Relaxed surfaces of Bi2Te6Sr9 (P-1)

Miller indices refer to the conventional cell with roughly a = 8.2 Å, b = 35.4 Å, c = 9.4 Å, alpha = 90.0°, beta = 106.7°, gamma = 92.1°. A slab's termination, or an adsorbate's site, needn't be the most stable one. Unless it was free, the lattice is the bulk crystal's, which may come from another functional.

A (010) slab (8 Bi, 36 Sr and 24 Te atoms), relaxed in r2SCAN+rVV10 with the first 48 atoms held:
68
Lattice="8.2055 0 0 -2.7146 9.0457 0 0 0 48.8507" pbc="T T F"
Te 2.693 3.263 12.605
Te 1.378 7.821 12.617
Sr 4.165 6.177 13.514
Sr 5.497 1.656 13.582
Te 0 0 14.583
Te -1.357 4.523 14.583
Sr -0.006 7.389 15.583
Sr 1.326 2.868 15.652
Te 4.113 1.224 16.549
Te 2.798 5.783 16.561
Sr 5.503 4.078 17.605
Sr 4.127 8.677 17.619
Te -1.374 6.98 18.603
Bi -0.03 2.462 18.732
Sr 1.419 5.339 19.446
Sr 2.766 0.851 19.452
Sr 5.183 6.486 21.379
Bi 2.302 8.086 21.375
Sr 6.541 1.96 21.466
Bi 3.663 3.565 21.463
Sr 2.761 0.815 23.38
Sr 1.401 5.371 23.386
Bi -1.39 6.986 24.115
Te -0.021 2.457 24.245
Sr 5.474 4.156 25.208
Sr 4.142 8.597 25.235
Te 4.141 1.259 26.252
Te 2.75 5.745 26.29
Sr -0.031 7.394 27.2
Sr 1.358 2.868 27.278
Te 6.835 4.513 28.247
Te 8.19 0.003 28.26
Sr 5.477 1.648 29.268
Sr 4.123 6.17 29.276
Te 1.377 7.813 30.238
Te 2.744 3.289 30.267
Sr 0.01 4.94 31.249
Sr 1.377 0.41 31.27
Te 6.847 2.06 32.263
Te 5.488 6.58 32.267
Sr 4.119 3.7 33.281
Sr 2.753 8.23 33.26
Te 2.752 0.827 34.292
Te 1.386 5.351 34.263
Sr 0.007 2.47 35.254
Sr -1.347 6.992 35.263
Te 5.5 4.127 36.283
Te 4.145 8.637 36.27
Sr -1.125 7.08 7.677
Sr 0.173 2.494 7.806
Bi 2.941 0.919 8.165
Bi 1.521 5.354 8.191
Sr 4.038 3.693 9.689
Sr 2.669 8.181 9.66
Bi 5.472 6.583 10.399
Te 6.806 2.035 10.544
Sr 1.401 0.393 11.488
Sr 0.03 4.965 11.483
Sr 2.769 5.77 37.248
Sr 4.158 1.247 37.359
Te 1.383 2.889 38.315
Te -0.01 7.39 38.351
Sr 8.109 0.035 39.208
Sr 6.816 4.455 39.278
Te 4.238 6.208 40.296
Bi 5.549 1.663 40.575
Sr 2.934 3.427 41.097
Sr 1.622 7.803 41.101

A (010) slab (8 Bi, 36 Sr and 24 Te atoms), relaxed in r2SCAN+rVV10:
68
Lattice="8.2055 0 0 -2.7146 9.0457 0 0 0 50.7685" pbc="T T F"
Te -0.317 2.429 7.678
Sr 5.346 3.832 8.863
Sr 3.941 8.832 8.853
Te 2.814 5.823 9.596
Te 3.973 1.148 9.858
Sr 1.265 2.895 10.448
Sr 0.126 7.36 10.852
Te -1.364 4.552 11.701
Te -2.669 9.004 11.691
Sr 4.113 6.16 12.658
Sr 5.506 1.641 12.799
Te 2.699 3.294 13.619
Te 1.361 7.771 13.789
Sr 1.338 0.455 14.72
Sr 0.013 4.866 14.77
Te 5.51 6.579 15.708
Bi 6.868 2.053 15.862
Sr 4.055 3.669 16.542
Sr 2.752 8.216 16.632
Bi 1.82 5.467 18.513
Sr -1.052 7.079 18.492
Bi 3.188 0.953 18.59
Sr 0.309 2.547 18.594
Sr 4.074 3.703 20.51
Sr 2.717 8.19 20.529
Bi 5.52 6.584 21.229
Te 6.864 2.062 21.367
Sr 1.363 0.366 22.348
Sr -0.014 4.966 22.358
Te 2.694 3.263 23.4
Te 1.375 7.819 23.425
Sr 4.165 6.175 24.316
Sr 5.497 1.657 24.382
Te 0 0 25.384
Te -1.357 4.523 25.384
Sr -0.006 7.388 26.386
Sr 1.326 2.87 26.452
Te 4.116 1.227 27.344
Te 2.797 5.783 27.368
Sr 5.505 4.08 28.41
Sr 4.128 8.68 28.42
Te -1.373 6.984 29.401
Bi -0.029 2.461 29.539
Sr 2.773 0.855 30.24
Sr 1.417 5.342 30.259
Sr 5.182 6.499 32.174
Bi 2.303 8.093 32.178
Sr 6.543 1.967 32.277
Bi 3.671 3.578 32.255
Sr 2.738 0.83 34.136
Sr 1.436 5.377 34.227
Bi -1.377 6.993 34.906
Te -0.019 2.467 35.06
Sr 5.478 4.18 35.999
Sr 4.153 8.59 36.048
Te 4.13 1.275 36.979
Te 2.792 5.751 37.149
Sr -0.015 7.404 37.969
Sr 1.378 2.885 38.11
Te 8.16 0.042 39.078
Te 6.855 4.494 39.067
Sr 5.365 1.685 39.916
Sr 4.226 6.15 40.32
Te 1.518 7.897 40.911
Te 2.677 3.223 41.173
Sr 1.55 0.213 41.915
Sr 0.145 5.214 41.905
Te 5.808 6.616 43.091

A (001) slab (16 Bi, 72 Sr and 48 Te atoms), relaxed in r2SCAN+rVV10 with the first 80 atoms held:
136
Lattice="8.2055 0 0 1.3613 35.3669 0 0 0 34.6143" pbc="T T F"
Sr 8.218 24.71 12.142
Sr 8.203 32.327 12.134
Te 8.221 13.676 12.308
Te 0 0 12.468
Te 1.346 21.691 12.628
Sr 1.364 3.04 12.802
Sr 1.348 10.657 12.794
Sr 2.738 18.686 13.07
Bi 3.189 6.803 13.35
Sr 4.123 26.58 13.384
Sr 4.127 30.508 13.374
Te 4.113 15.668 13.521
Te 5.474 33.415 13.715
Te 5.503 23.713 13.861
Sr 5.521 12.636 13.975
Sr 5.497 1.019 14.113
Sr 6.838 20.702 14.284
Bi 6.88 9.555 14.418
Te 6.865 4.044 14.488
Sr 7.902 28.507 14.507
Te 8.208 17.711 14.73
Sr 0.307 6.825 14.949
Te 1.341 25.733 15.035
Bi 1.331 31.246 14.977
Sr 1.368 14.725 15.175
Sr 2.687 34.331 15.348
Sr 2.719 22.705 15.482
Te 2.741 11.744 15.634
Te 2.693 2.015 15.708
Te 4.105 19.722 15.937
Sr 4.09 8.845 16.042
Sr 4.071 4.906 16.118
Bi 5.024 28.528 16.112
Sr 5.481 16.712 16.382
Sr 6.865 32.392 16.58
Sr 6.836 24.791 16.745
Te 6.862 13.716 16.843
Te 6.848 0.052 16.99
Te 8.196 21.755 17.138
Sr 8.222 10.68 17.236
Sr 8.193 3.079 17.401
Sr 1.372 18.758 17.599
Bi 1.828 6.943 17.869
Sr 2.762 26.626 17.939
Sr 2.781 30.565 17.863
Te 2.747 15.749 18.044
Te 4.112 23.727 18.347
Te 4.159 33.455 18.273
Sr 4.133 12.765 18.499
Sr 4.165 1.14 18.633
Sr 5.484 20.745 18.806
Te 5.512 9.737 18.946
Bi 5.521 4.225 19.004
Sr 6.545 28.646 19.032
Te 6.849 17.759 19.251
Sr 7.155 6.964 19.474
Te 8.192 31.427 19.493
Bi 8.177 25.916 19.563
Sr 8.219 14.769 19.697
Sr 1.356 34.451 19.868
Sr 1.331 22.835 20.006
Te 1.349 11.758 20.12
Te 1.378 2.056 20.266
Te 2.739 19.802 20.46
Sr 2.725 4.963 20.606
Sr 2.73 8.891 20.597
Bi 3.664 28.668 20.631
Sr 4.114 16.785 20.911
Sr 5.504 24.814 21.187
Sr 5.488 32.431 21.179
Te 5.506 13.78 21.353
Te 5.491 0.104 21.513
Te 6.837 21.794 21.673
Sr 6.855 3.143 21.847
Sr 6.839 10.761 21.839
Sr 8.229 18.79 22.115
Bi 0.474 6.907 22.395
Sr 1.408 26.684 22.429
Sr 1.412 30.612 22.42
Te 1.399 15.772 22.566
Sr 1.371 24.321 7.896
Te 2.707 21.442 8.063
Sr 3.958 18.51 8.768
Te 5.387 15.582 8.97
Sr 5.6 26.507 9.04
Sr 5.525 30.616 9.002
Te 6.842 23.54 9.298
Te 6.845 33.457 9.279
Sr 6.638 12.642 9.673
Sr 1.131 28.579 9.737
Sr 6.701 1.13 9.802
Te 8.083 9.734 9.899
Sr 8.312 20.617 9.861
Bi 8.04 4.162 9.953
Te 1.319 17.595 10.237
Bi 2.711 25.81 10.438
Te 2.726 31.312 10.418
Sr 1.273 6.912 10.466
Sr 2.8 14.701 10.754
Sr 4.068 22.664 10.888
Sr 4.133 34.291 10.917
Te 3.983 11.663 11.118
Te 3.982 1.888 11.285
Te 5.49 19.676 11.381
Bi 6.516 28.581 11.53
Sr 5.478 8.881 11.643
Sr 5.389 4.688 11.723
Sr 6.813 16.64 11.805
Te 2.793 33.546 22.748
Te 2.842 23.82 22.847
Sr 2.77 12.771 23.136
Sr 4.042 20.78 23.238
Sr 2.823 1.1 23.257
Te 4.118 4.156 23.591
Bi 4.037 9.664 23.556
Te 5.537 17.852 23.729
Sr 5.043 28.503 23.834
Sr 5.757 6.934 24.037
Te 6.878 25.788 24.028
Sr 6.755 14.812 24.137
Sr 8.384 22.885 24.307
Bi 7.052 31.123 24.355
Sr 8.11 34.421 24.372
Te 8.21 2.019 24.683
Te 8.182 11.854 24.707
Sr 1.231 4.934 25.021
Te 1.437 19.872 24.959
Sr 1.101 8.832 25.09
Sr 2.901 16.941 25.205
Bi 1.824 29.786 25.506
Sr 4.242 32.523 25.546
Te 4.161 13.976 25.927
Te 4.23 0.21 26.082
Sr 5.46 11.016 26.115
Sr 5.755 3.232 26.298
Bi 7.297 6.597 26.874

A (01-1) slab (16 Bi, 72 Sr and 48 Te atoms), relaxed in r2SCAN+rVV10 with the first 86 atoms held:
136
Lattice="8.2055 0 0 4.0759 36.4047 0 0 0 34.8188" pbc="T T F"
Sr 8.513 5.995 12.128
Sr 5.495 30.413 12.062
Sr 4.045 22.393 12.217
Bi 6.88 8.771 12.292
Te 10.924 35.331 12.423
Sr 5.521 11.865 12.628
Bi 10.892 25.487 12.553
Sr 9.259 28.263 12.717
Sr 4.071 3.845 12.784
Te 4.113 14.915 12.942
Te 6.873 33.111 13.177
Sr 2.738 17.95 13.254
Sr 8.193 1.757 13.572
Te 9.551 20.971 13.573
Sr 4.09 7.68 13.689
Sr 8.218 24.016 13.853
Te 10.907 30.843 13.855
Te 2.741 10.589 14.014
Sr 9.574 13.591 14.31
Bi 6.378 27.887 14.272
Sr 8.241 35.977 14.284
Te 8.208 16.594 14.621
Sr 6.838 19.601 14.932
Bi 1.828 5.383 14.986
Sr 4.07 33.679 14.97
Sr 8.222 9.161 15.301
Te 5.503 22.623 15.27
Bi 5.521 2.468 15.41
Sr 4.123 25.519 15.521
Te 6.862 12.199 15.675
Sr 8.203 31.397 15.738
Sr 5.481 15.216 15.973
Te 1.378 0.054 16.094
Te 4.105 18.241 16.289
Sr 7.155 5.005 16.546
Sr 4.127 29.326 16.487
Sr 2.719 21.245 16.59
Te 5.512 7.823 16.723
Te 9.567 34.258 16.816
Te 9.546 24.289 16.91
Sr 4.133 10.866 17.043
Sr 2.725 2.785 17.145
Sr 7.902 27.107 17.087
Te 2.747 13.87 17.344
Te 5.474 32.057 17.539
Sr 9.577 16.895 17.66
Sr 6.855 0.715 17.895
Te 8.196 19.913 17.958
Sr 2.73 6.592 18.112
Bi 9.537 29.643 18.223
Sr 6.836 22.951 18.332
Te 1.349 9.488 18.363
Bi 5.024 26.728 18.647
Sr 8.219 12.51 18.701
Sr 6.858 34.837 18.663
Te 6.849 15.517 19.012
Sr 5.484 18.52 19.322
Sr 10.892 32.539 19.349
Bi 0.474 4.224 19.361
Te 4.112 21.522 19.619
Te 4.151 1.268 19.777
Sr 6.839 8.095 19.78
Sr 2.762 24.431 19.944
Te 5.506 11.14 20.059
Sr 6.865 30.354 20.06
Sr 4.114 14.161 20.378
Te 4.055 35.405 20.456
Te 2.739 17.196 20.691
Sr 10.986 28.266 20.849
Sr 5.798 3.848 20.916
Sr 9.536 20.246 21.004
Bi 4.166 6.624 21.08
Te 8.209 33.185 21.21
Bi 8.177 23.341 21.34
Sr 2.807 9.718 21.416
Sr 6.545 26.117 21.504
Sr 1.357 1.698 21.571
Te 9.604 12.769 21.729
Sr 8.229 15.804 22.042
Te 4.159 30.964 21.964
Te 6.837 18.824 22.36
Sr 9.554 36.015 22.359
Sr 1.375 5.533 22.476
Sr 5.504 21.869 22.64
Te 8.192 28.696 22.642
Te 8.231 8.442 22.801
Sr 6.83 31.552 8.047
Te 8.11 34.347 8.791
Sr 10.806 28.844 9
Bi 3.91 31.736 9.325
Sr 5.232 8.801 9.53
Te 3.983 11.726 9.584
Bi 7.737 29.034 9.889
Sr 5.301 0.658 10.14
Sr 2.534 14.559 10.135
Te 9.503 17.614 10.227
Bi 3.016 6.846 10.644
Sr 5.455 34.641 10.655
Sr 8.028 20.46 10.752
Te 6.825 23.45 10.848
Sr 1.49 10.14 11.049
Te 6.804 3.364 11.061
Sr 9.534 32.546 11.203
Te 8.169 13.229 11.328
Sr 5.752 26.372 11.337
Sr 6.908 16.275 11.681
Te 2.626 1.102 11.771
Te 5.386 19.273 11.952
Sr 6.884 11.455 23.149
Sr 5.488 33.721 23.108
Bi 3.785 25.904 23.229
Te 5.483 14.438 23.449
Sr 9.455 31.498 23.638
Bi 7.151 3.183 23.806
Sr 4.16 17.462 23.763
Sr 5.387 7.078 24.014
Te 2.82 20.584 24.17
Sr 9.636 23.697 24.161
Sr 5.458 28.973 24.222
Bi 2.804 0.282 24.349
Te 4.209 10.12 24.47
Sr 2.692 13.058 24.652
Te 10.928 34.274 24.944
Te 9.695 16.119 25.058
Sr 8.245 19.085 25.245
Sr 4.224 3.067 25.264
Te 2.762 5.852 25.578
Sr 1.561 8.895 25.628
Te 6.789 31.768 25.554
Sr 8.121 0.747 25.663
Te 7.134 22.146 25.734
Te 8.325 11.755 26.183
Sr 7.1 14.772 26.228
Sr 8.106 34.481 26.355
Te 5.695 17.655 26.796
Sr 4.691 20.598 26.758

A (011) slab (16 Bi, 72 Sr and 48 Te atoms), relaxed in r2SCAN+rVV10 with the first 101 atoms held:
136
Lattice="8.2055 0 0 -1.3533 36.6058 0 0 0 36.8401" pbc="T T F"
Sr 6.786 3.32 12.006
Sr 0.013 23.863 11.998
Te 5.408 0.418 12.323
Sr 6.848 11.524 12.371
Te 5.453 18.828 12.533
Sr 4.123 25.982 12.74
Sr 2.687 33.978 12.728
Sr 2.729 13.762 13.037
Bi 1.331 30.897 13.131
Bi 4.543 5.726 13.199
Te 1.346 21.058 13.215
Sr -0.303 28.127 13.352
Te 0.021 8.7 13.552
Sr 2.702 1.867 13.7
Sr 6.828 16.015 13.715
Te 5.503 23.322 13.91
Te 0.004 35.438 14.051
Te 4.064 10.949 14.191
Sr 2.738 18.255 14.386
Sr 6.865 32.404 14.401
Te 1.341 25.57 14.549
Sr 1.665 6.143 14.749
Te 0.015 13.213 14.886
Bi 5.024 28.544 14.902
Bi 0.03 3.373 14.97
Sr 6.838 20.509 15.064
Sr 6.88 0.292 15.373
Sr 5.444 8.288 15.361
Te 4.113 15.442 15.569
Sr 2.719 22.746 15.73
Te 4.159 33.852 15.778
Sr 1.348 10.407 16.103
Sr 2.781 30.95 16.095
Te 0.003 17.721 16.236
Sr 5.44 4.484 16.341
Sr 6.836 25.079 16.439
Te 4.092 1.584 16.73
Sr 5.521 12.616 16.758
Te 4.105 19.967 16.908
Sr 2.762 27.152 17.143
Sr 1.356 35.212 17.078
Sr 1.368 14.938 17.405
Te -0.013 32.189 17.462
Bi 3.189 6.81 17.594
Te -0.01 22.234 17.569
Sr 6.545 29.379 17.702
Bi 6.88 9.74 17.949
Sr 1.364 3.028 17.993
Sr 5.481 17.161 18.083
Te 4.112 24.444 18.254
Te 0 0 18.42
Te 2.741 12.162 18.586
Sr 1.372 19.445 18.757
Sr 5.488 33.578 18.847
Bi -0.028 26.865 18.891
Sr 0.307 7.227 19.138
Bi 3.664 29.796 19.246
Te 6.862 14.372 19.271
Te 6.865 4.417 19.378
Sr 5.484 21.668 19.435
Sr 4.09 9.454 19.697
Sr 5.497 1.394 19.762
Te 2.747 16.639 19.932
Sr 1.331 23.99 20.082
Te 2.76 35.022 20.111
Sr 0.016 11.527 20.401
Sr 1.412 32.122 20.499
Te 6.849 18.885 20.604
Sr 4.071 5.656 20.745
Sr 5.504 26.199 20.737
Te 2.693 2.754 21.062
Sr 4.133 13.86 21.11
Te 2.739 21.163 21.272
Sr 1.408 28.318 21.479
Sr -0.028 36.314 21.467
Sr 0.014 16.097 21.776
Bi 1.828 8.062 21.938
Bi 6.822 33.233 21.87
Te 6.837 23.393 21.954
Sr 5.188 30.462 22.091
Te 5.512 11.036 22.291
Sr -0.013 4.202 22.439
Sr 4.114 18.351 22.454
Te 2.788 25.657 22.649
Te 6.848 1.168 22.79
Te 1.349 13.284 22.93
Sr 0.024 20.591 23.125
Sr 4.15 34.739 23.14
Te 6.831 27.905 23.288
Sr 7.155 8.479 23.488
Te 5.506 15.548 23.625
Bi 2.309 30.879 23.641
Bi 5.521 5.709 23.709
Sr 4.124 22.844 23.803
Sr 4.165 2.627 24.112
Sr 2.73 10.624 24.1
Te 1.399 17.778 24.308
Sr 0.004 25.081 24.469
Te 1.444 36.188 24.517
Sr 6.839 12.743 24.842
Sr 0.066 33.286 24.834
Sr 1.379 22.328 8.018
Sr 5.509 24.881 8.646
Te 2.712 19.654 8.874
Te 6.794 22.049 9.453
Sr 1.204 27.486 9.532
Bi 2.594 24.575 9.956
Sr 3.975 16.991 10.298
Bi 6.383 27.259 10.552
Sr 0.076 19.325 10.819
Te 5.424 14.264 11.167
Sr 4.054 21.583 11.312
Te 5.401 32.757 11.318
Sr 6.605 35.552 11.315
Te 1.302 16.519 11.893
Sr 4.286 29.889 11.951
Te 5.549 20.099 24.938
Sr 2.751 6.738 25.306
Te 1.318 3.909 25.454
Sr 2.777 15.053 25.526
Sr 8.159 0.992 25.719
Te 1.419 22.361 25.662
Sr 6.775 17.292 26.013
Bi 0.346 9.447 26.248
Te 5.683 34.534 26.272
Sr 2.865 19.651 26.527
Sr 6.706 5.233 26.728
Bi 4.219 12.219 26.85
Te 5.558 2.288 27.187
Sr 3.179 36.041 27.215
Te 0.058 14.579 27.44
Sr 5.685 9.437 27.733
Te 4.127 17.044 27.964
Te 4.252 6.798 28.18
Sr 1.389 11.721 28.156
Sr 5.448 14.404 28.806
